Relaxed structures: R-3 MnTiO3(01-12) on Fm-3m Ba2MgWO6(111)

2 cells of MnTiO3(01-12) on 2 of Ba2MgWO6(111), with [01-1-1] along [1-10]; the film is strained by +2.7% and −3.3% in the plane and +0.9% along its normal. The learned potential PET-MAD placed the film on the substrate, for up to three pairs of terminations. DFT then relaxed up to 6 Å on each side of the interface, with the rest of the substrate held and the rest of the film rigid, and the same atoms of each slab alone.

The interface (16 Ba, 8 Mg, 20 Mn, 108 O, 20 Ti and 8 W atoms), relaxed in r2SCAN+rVV10:
180
Lattice="-2.8552 4.9454 0 -8.5656 -4.9454 0 0 0 50.4" pbc="T T F"
Mg -2.86 -1.651 7.071
O -2.859 0.101 7.633
O -4.197 2.421 7.639
Ba -11.287 0.075 7.717
O -7.217 2.425 7.691
O -7.057 -2.514 7.849
Ba -5.851 -0.082 7.838
O -1.51 2.428 7.79
O -8.562 0.088 7.851
W -2.816 1.67 8.803
W -5.747 -3.318 8.852
O -4.236 0.848 9.916
O -1.504 0.822 9.933
O -2.892 3.225 9.938
O -5.668 -1.701 9.998
Ba -8.557 -1.644 9.996
O -9.939 0.855 10.015
O -7.161 0.884 9.997
Ba -5.729 3.285 10.154
Mg -8.564 -4.945 11.204
Mg -5.711 0 11.191
Ba -5.71 -3.297 12.378
O -8.566 -3.224 12.429
O -9.93 -0.86 12.429
O -7.201 -0.86 12.429
O -4.22 -0.86 12.429
O -1.49 -0.861 12.429
Ba -2.855 1.649 12.378
O -5.71 1.721 12.429
W -8.566 -1.648 13.543
W -2.855 -1.648 13.543
O -9.93 -2.436 14.658
O -7.201 -2.436 14.658
O -4.22 -2.436 14.658
O -8.566 -0.072 14.658
O -2.855 -0.072 14.658
Ba -5.71 0 14.709
Ba 0 0 14.709
O -4.346 2.509 14.658
Mg -5.71 -3.297 15.875
Mg -2.855 1.649 15.875
Ba -8.566 -1.648 17.04
Ba -2.855 -1.648 17.04
O -7.201 -4.157 17.092
O -5.71 -1.576 17.092
O -7.075 0.788 17.092
O -4.346 0.788 17.092
O -1.365 0.788 17.092
O -2.855 3.369 17.092
W -5.71 0 18.206
W 0 0 18.206
O -8.566 -3.369 19.32
O -10.056 -0.788 19.32
O -7.075 -0.788 19.32
O -4.346 -0.788 19.32
O -1.365 -0.788 19.32
O -5.71 1.576 19.32
Ba -5.71 -3.297 19.372
Ba -2.855 1.649 19.372
Mg -8.563 -1.651 20.516
Mg -2.847 -1.644 20.563
Ba -5.691 0.019 21.639
O -7.044 -2.546 21.659
O -2.866 0.097 21.696
Ba -2.888 4.925 21.674
O -8.462 0.077 21.816
O -4.236 2.437 21.771
O -1.504 2.465 21.753
O -7.166 2.437 21.858
W -5.758 -3.257 22.894
W -2.864 1.619 22.899
O -7.166 -4.08 23.836
Ba -8.667 -1.7 23.852
O -5.947 -1.636 23.875
O -4.226 0.76 23.927
O -1.497 0.801 23.886
O -2.886 3.188 24.008
Ba -5.63 3.334 24.084
O -7.341 1.02 24.27
Mg -5.772 -0.015 24.953
Mn -11.229 -0.064 25.241
O -9.487 -0.63 26.248
O -5.37 1.696 26.205
O -8.906 -3.387 26.345
O -4.619 -1.002 26.276
Mn -7.487 1.721 26.387
Ti -3.911 0.694 26.837
Ti -8.264 -1.805 26.983
O -2.192 -0.225 27.088
O -6.466 -2.719 27.241
O -7.098 -0.233 27.225
O -2.977 2.19 27.493
Ti -5.683 -1.147 28.132
Mn -9.5 0.388 28.109
Ti -1.45 1.24 28.062
Mn -4.986 2.94 28.065
O -4.67 0.423 28.506
O -4.144 -2.379 28.596
O -9.021 -2.023 28.594
O -8.505 -4.874 28.653
O -6.263 -1.51 29.863
O -1.987 0.921 29.868
O -8.582 0.573 30.008
O -4.296 3.022 30.056
Ti -7.547 2.085 30.32
Mn -8.253 -1.634 30.424
Mn -3.958 0.848 30.376
Ti -3.295 4.564 30.355
O -10.293 -1.164 31.093
O -6.015 1.293 31.066
O -8.236 -3.577 31.214
O -3.955 -1.113 31.195
Mn -5.978 -0.609 31.943
Ti -9.562 0.56 31.911
Mn -1.696 1.864 31.943
Ti -5.279 3.032 31.911
O -5.68 -2.851 32.184
O -1.398 -0.378 32.184
O -7.959 -0.755 32.374
O -3.676 1.717 32.374
O -10.099 0.105 33.653
O -5.816 2.577 33.653
O -9.524 -2.748 33.842
O -5.241 -0.275 33.842
Mn -4.943 -2.517 34.084
Ti -8.499 -1.213 34.115
Mn -0.66 -0.044 34.084
Ti -4.216 1.26 34.115
O -6.932 -2.014 34.832
O -2.649 0.458 34.832
O -7.78 0.509 34.983
O -3.497 2.981 34.983
Mn -6.914 -3.934 35.73
Mn -2.631 -1.462 35.73
Ti -6.214 -0.293 35.699
Ti -1.931 2.18 35.699
O -9.471 -1.231 35.972
O -5.188 1.241 35.972
O -8.894 -4.081 36.162
O -4.612 -1.608 36.162
O -6.751 -0.748 37.441
O -2.468 1.724 37.441
O -9.032 1.345 37.63
O -4.749 3.818 37.63
Ti -5.151 -2.066 37.903
Mn -8.733 -0.896 37.872
Ti -0.868 0.407 37.903
Mn -4.45 1.576 37.872
O -10.723 -0.394 38.62
O -6.44 2.078 38.62
O -8.715 -2.817 38.77
O -4.432 -0.344 38.77
Mn -6.423 0.11 39.408
Mn -2.14 2.583 39.408
Ti -7.154 -3.603 39.451
Ti -2.871 -1.13 39.451
O -6.136 -2.065 39.742
O -1.853 0.408 39.742
O -8.392 -0.016 39.851
O -4.109 2.457 39.851
O -7.68 -4.065 41.152
O -9.97 -1.96 41.238
O -3.397 -1.592 41.152
O -5.687 0.512 41.238
Mn -5.364 -1.868 41.617
Ti -8.827 -0.406 41.621
Mn -1.081 0.605 41.617
Ti -4.545 2.067 41.621
O -7.384 -1.35 42.333
O -3.101 1.123 42.333
O -8.236 1.215 42.486
O -3.953 3.687 42.486
Ti -6.348 0.387 42.958
Ti -2.066 2.86 42.958
Mn -7.423 -3.352 43.052
Mn -3.14 -0.88 43.052
O -9.983 -0.466 43.37
O -5.7 2.007 43.37
O -9.354 -3.266 43.454
O -5.071 -0.793 43.454

The strained slab of R-3 MnTiO3(01-12) alone (20 Mn, 60 O and 20 Ti atoms), relaxed in r2SCAN+rVV10:
100
Lattice="-2.8552 4.9454 0 -8.5656 -4.9454 0 0 0 30.24" pbc="T T F"
O -9.573 -0.714 6.422
O -5.29 1.758 6.422
O -8.986 -3.53 6.571
O -4.703 -1.057 6.571
Mn -7.239 1.793 6.818
Mn -2.956 4.266 6.818
Ti -8.313 -1.911 6.98
Ti -4.03 0.562 6.98
O -6.482 -2.721 7.415
O -2.199 -0.248 7.415
O -7.278 -0.194 7.622
O -2.995 2.278 7.622
Ti -5.825 -1.13 8.318
Mn -9.334 0.382 8.332
Ti -1.542 1.343 8.318
Mn -5.051 2.854 8.332
O -9.006 -2.048 8.703
O -4.723 0.425 8.703
O -8.452 -4.88 8.833
O -4.169 -2.407 8.833
O -6.273 -1.53 10.1
O -1.99 0.943 10.1
O -8.568 0.553 10.262
O -4.285 3.025 10.262
Mn -8.266 -1.656 10.582
Mn -3.983 0.817 10.582
Ti -7.56 2.09 10.555
Ti -3.277 4.563 10.555
O -10.293 -1.177 11.285
O -6.01 1.295 11.285
O -8.233 -3.589 11.409
O -3.951 -1.116 11.409
Mn -5.971 -0.619 12.144
Ti -9.554 0.549 12.113
Mn -1.688 1.853 12.144
Ti -5.271 3.022 12.113
O -5.673 -2.862 12.386
O -1.39 -0.389 12.386
O -7.951 -0.766 12.576
O -3.668 1.707 12.576
O -10.091 0.094 13.855
O -5.808 2.567 13.855
O -9.516 -2.758 14.044
O -5.234 -0.285 14.044
Mn -4.935 -2.527 14.286
Ti -8.491 -1.224 14.317
Mn -0.652 -0.054 14.286
Ti -4.208 1.249 14.317
O -6.924 -2.025 15.034
O -2.642 0.448 15.034
O -7.772 0.498 15.184
O -3.489 2.971 15.184
Mn -6.906 -3.945 15.932
Mn -2.623 -1.472 15.932
Ti -6.206 -0.304 15.901
Ti -1.923 2.169 15.901
O -9.463 -1.242 16.173
O -5.18 1.231 16.173
O -8.887 -4.091 16.363
O -4.604 -1.619 16.363
O -6.743 -0.759 17.643
O -2.461 1.714 17.643
O -9.024 1.334 17.832
O -4.741 3.807 17.832
Ti -5.143 -2.076 18.105
Mn -8.725 -0.907 18.074
Ti -0.861 0.396 18.105
Mn -4.442 1.566 18.074
O -10.715 -0.405 18.822
O -6.432 2.068 18.822
O -8.707 -2.827 18.972
O -4.425 -0.355 18.972
Mn -6.415 0.099 19.61
Mn -2.132 2.572 19.61
Ti -7.147 -3.613 19.653
Ti -2.864 -1.141 19.653
O -6.129 -2.075 19.944
O -1.846 0.398 19.944
O -8.384 -0.027 20.053
O -4.101 2.446 20.053
O -7.672 -4.076 21.353
O -9.962 -1.971 21.44
O -3.389 -1.603 21.353
O -5.679 0.502 21.44
Mn -5.356 -1.878 21.819
Ti -8.82 -0.417 21.823
Mn -1.073 0.595 21.819
Ti -4.537 2.056 21.823
O -7.377 -1.361 22.535
O -3.094 1.112 22.535
O -8.228 1.204 22.688
O -3.945 3.677 22.688
Ti -6.341 0.377 23.16
Ti -2.058 2.849 23.16
Mn -7.415 -3.363 23.253
Mn -3.132 -0.89 23.253
O -9.976 -0.477 23.571
O -5.693 1.996 23.571
O -9.346 -3.276 23.656
O -5.063 -0.803 23.656
